Relaxed structures: P42/mnm SnO2(110) on I-42m Cu2CdSnTe4(101)

2 cells of SnO2(110) on 1 of Cu2CdSnTe4(101), with [001] along [010]; the film is strained by +2.9% and −3.1% in the plane and +0.7% along its normal. The learned potential PET-MAD placed the film on the substrate, for up to three pairs of terminations. DFT then relaxed up to 6 Å on each side of the interface, with the rest of the substrate held and the rest of the film rigid, and the same atoms of each slab alone.

The slab of I-42m Cu2CdSnTe4(101) alone (4 Cd, 8 Cu, 4 Sn and 16 Te atoms), relaxed in r2SCAN+rVV10:
32
Lattice="6.2137 0 0 3.1068 6.9127 0 0 0 34.56" pbc="T T F"
Te 4.474 1.602 6.743
Te 4.822 6.287 7.568
Sn 3.51 3.855 7.808
Cu 6.281 1.114 8.565
Te 1.433 3.14 9.472
Cd 6.15 5.512 9.973
Te 4.716 0.783 10.612
Cu 3.117 2.671 11.386
Te 4.648 4.585 12.21
Sn 3.107 6.844 12.798
Te 1.541 2.19 13.386
Cu 6.214 4.086 14.186
Te 7.78 5.97 14.963
Cd 3.107 1.327 15.573
Te 4.673 3.598 16.184
Cu 3.107 5.482 16.961
Te 1.541 0.465 17.761
Sn 6.214 2.724 18.349
Te 7.755 4.983 18.937
Cu 6.214 6.878 19.736
Te 4.673 1.85 20.513
Cd 3.107 4.12 21.124
Te 4.673 6.391 21.735
Cu 6.214 1.362 22.512
Te 1.542 3.248 23.302
Sn 6.247 5.518 23.886
Te 4.617 0.931 24.513
Cu 2.871 2.708 25.432
Te 4.532 4.71 25.948
Cd 0.563 0.543 26.282
Cu 6.496 3.62 26.921
Te 2.041 2.224 27.81

The strained slab of P42/mnm SnO2(110) alone (48 O and 24 Sn atoms), relaxed in r2SCAN+rVV10:
72
Lattice="6.2137 0 0 3.1068 6.9127 0 0 0 33.6" pbc="T T F"
O 2.763 5.963 6.968
O 5.87 5.963 6.968
O 1.21 1.224 8.176
O 4.317 1.224 8.176
O 4.317 3.79 8.176
O 7.424 3.79 8.176
Sn 4.317 5.964 8.166
Sn 7.424 5.964 8.166
Sn 2.764 2.507 8.424
Sn 5.87 2.507 8.424
O 2.764 5.965 9.62
O 5.87 5.965 9.619
O 2.764 2.508 10.423
O 5.871 2.508 10.423
O 1.211 0.414 11.725
O 4.317 0.414 11.725
O 4.317 4.603 11.724
O 7.424 4.603 11.724
Sn 2.764 5.965 11.672
Sn 5.871 5.965 11.671
Sn 1.21 2.509 11.762
Sn 4.317 2.509 11.762
O 2.764 2.51 13.043
O 5.871 2.51 13.043
O 2.764 5.965 13.789
O 5.871 5.965 13.789
O 1.211 1.166 15.107
O 4.318 1.166 15.107
Sn 2.765 2.51 15.108
Sn 5.871 2.51 15.108
O 4.318 3.853 15.109
O 7.425 3.853 15.109
Sn 4.317 5.966 15.108
Sn 7.424 5.966 15.108
O 2.764 5.967 16.427
O 5.871 5.967 16.427
O 2.764 2.508 17.172
O 5.871 2.508 17.172
O 1.211 0.397 18.493
O 4.318 0.397 18.493
Sn 1.211 2.51 18.491
Sn 4.317 2.51 18.491
O 4.318 4.622 18.49
O 7.424 4.622 18.49
Sn 2.765 5.966 18.491
Sn 5.871 5.966 18.491
O 2.764 2.51 19.81
O 5.871 2.51 19.81
O 2.764 5.965 20.556
O 5.871 5.965 20.556
Sn 4.317 5.962 21.837
Sn 7.424 5.962 21.837
O 1.21 1.148 21.875
O 4.317 1.148 21.875
Sn 2.764 2.506 21.924
Sn 5.87 2.506 21.924
O 4.317 3.865 21.877
O 7.424 3.865 21.877
O 2.764 5.964 23.173
O 5.871 5.964 23.173
O 2.764 2.506 23.986
O 5.871 2.506 23.986
Sn 2.763 5.96 25.178
Sn 5.87 5.96 25.178
O 1.21 0.33 25.439
O 4.317 0.33 25.439
Sn 1.21 2.504 25.433
Sn 4.316 2.504 25.433
O 4.317 4.678 25.436
O 7.424 4.678 25.436
O 2.763 2.507 26.634
O 5.87 2.507 26.634

The interface (4 Cd, 8 Cu, 48 O, 28 Sn and 16 Te atoms), relaxed in r2SCAN+rVV10:
104
Lattice="6.2137 0 0 3.1068 6.9127 0 0 0 56" pbc="T T F"
Te 2.05 0.392 6.992
Cu 3.388 5.901 7.858
Cd 6.818 2.093 8.552
Te 7.628 4.843 8.86
Cu 5.989 6.871 9.387
Te 4.617 1.739 10.293
Sn 3.132 4.052 10.913
Te 4.64 6.31 11.514
Cu 6.214 1.293 12.296
Te 1.566 3.177 13.073
Cd 6.214 5.447 13.684
Te 4.673 0.805 14.294
Cu 3.107 2.689 15.071
Te 4.648 4.585 15.871
Sn 3.107 6.844 16.459
Te 1.541 2.19 17.047
Cu 6.214 4.086 17.847
Te 7.78 5.97 18.624
Cd 3.107 1.327 19.234
Te 4.673 3.598 19.845
Cu 3.107 5.482 20.622
Te 1.541 0.465 21.421
Sn 6.214 2.724 22.01
Te 7.755 4.983 22.598
Cu 6.16 6.82 23.436
Te 4.617 1.856 24.106
Cd 3.034 4.098 24.847
Te 4.607 6.37 25.435
Cu 6.288 1.488 26.021
Te 1.53 3.254 27.079
Sn 6.35 5.63 27.587
Te 4.419 1.292 27.768
O 5.126 5.276 29.296
O 7.987 5.369 29.423
O 3.407 3.134 30.544
Sn 3.431 5.252 30.535
O 0.395 0.449 30.592
Sn 4.966 1.723 30.588
O 6.524 3.103 30.613
O 3.352 0.448 30.821
Sn 1.871 1.828 30.809
Sn 6.545 5.229 30.814
O 4.91 5.188 31.988
O 8.156 5.213 32.038
O 4.978 1.798 32.715
O 1.856 1.851 32.804
O 6.519 6.597 34.046
Sn 3.431 1.792 34.088
Sn 6.509 1.802 34.098
O 3.424 3.891 34.121
O 6.516 3.909 34.068
Sn 4.96 5.249 34.078
Sn 8.087 5.246 34.088
O 3.421 6.61 34.089
O 1.863 1.793 35.407
O 4.97 1.793 35.407
O 4.97 5.248 36.153
O 8.077 5.248 36.153
O 0.31 0.449 37.47
O 3.416 0.449 37.47
Sn 1.863 1.792 37.471
Sn 4.97 1.792 37.471
O 3.417 3.136 37.473
O 6.524 3.136 37.473
Sn 3.416 5.249 37.471
Sn 6.523 5.249 37.471
O 4.97 5.25 38.79
O 8.076 5.25 38.79
O 1.863 1.791 39.536
O 4.97 1.791 39.536
Sn 3.416 1.792 40.855
Sn 6.523 1.792 40.855
O 3.416 3.905 40.854
O 6.523 3.905 40.854
Sn 4.97 5.249 40.855
Sn 8.077 5.249 40.855
O 3.417 6.593 40.856
O 6.524 6.593 40.856
O 1.863 1.793 42.173
O 4.97 1.793 42.173
O 4.97 5.248 42.919
O 8.077 5.248 42.919
O 0.309 0.43 44.239
O 3.416 0.43 44.239
O 3.416 3.148 44.24
O 6.523 3.148 44.24
Sn 3.416 5.245 44.2
Sn 6.523 5.245 44.2
Sn 1.862 1.789 44.287
Sn 4.969 1.789 44.287
O 4.97 5.246 45.536
O 8.076 5.246 45.536
O 1.863 1.789 46.349
O 4.97 1.789 46.349
Sn 4.968 5.243 47.541
Sn 8.075 5.243 47.541
Sn 3.415 1.787 47.796
Sn 6.522 1.787 47.796
O 3.416 3.96 47.8
O 6.523 3.96 47.8
O 3.416 6.525 47.802
O 6.522 6.525 47.802
O 1.861 1.79 48.997
O 4.968 1.79 48.997

The slab of I-42m Cu2CdSnTe4(101) alone (4 Cd, 8 Cu, 4 Sn and 16 Te atoms), relaxed in r2SCAN+rVV10:
32
Lattice="6.2137 0 0 3.1068 6.9127 0 0 0 34.56" pbc="T T F"
Te 2.05 0.392 6.725
Cu 3.388 5.901 7.591
Cd 6.818 2.093 8.285
Te 7.628 4.843 8.593
Cu 5.989 6.871 9.12
Te 4.617 1.739 10.026
Sn 3.132 4.052 10.646
Te 4.64 6.31 11.247
Cu 6.214 1.293 12.029
Te 1.566 3.177 12.806
Cd 6.214 5.447 13.417
Te 4.673 0.805 14.028
Cu 3.107 2.689 14.804
Te 4.648 4.585 15.604
Sn 3.107 6.844 16.192
Te 1.541 2.19 16.78
Cu 6.214 4.086 17.58
Te 7.78 5.97 18.357
Cd 3.107 1.327 18.968
Te 4.673 3.598 19.578
Cu 3.107 5.482 20.355
Te 1.541 0.465 21.155
Sn 6.214 2.724 21.743
Te 7.755 4.983 22.331
Cu 6.21 6.881 23.155
Te 4.707 1.856 23.918
Cd 3.04 4.035 24.552
Te 4.544 6.409 25.067
Cu 6.28 1.512 25.959
Sn 6.608 5.739 26.76
Te 1.656 3.285 26.921
Te 4.536 1.034 27.813
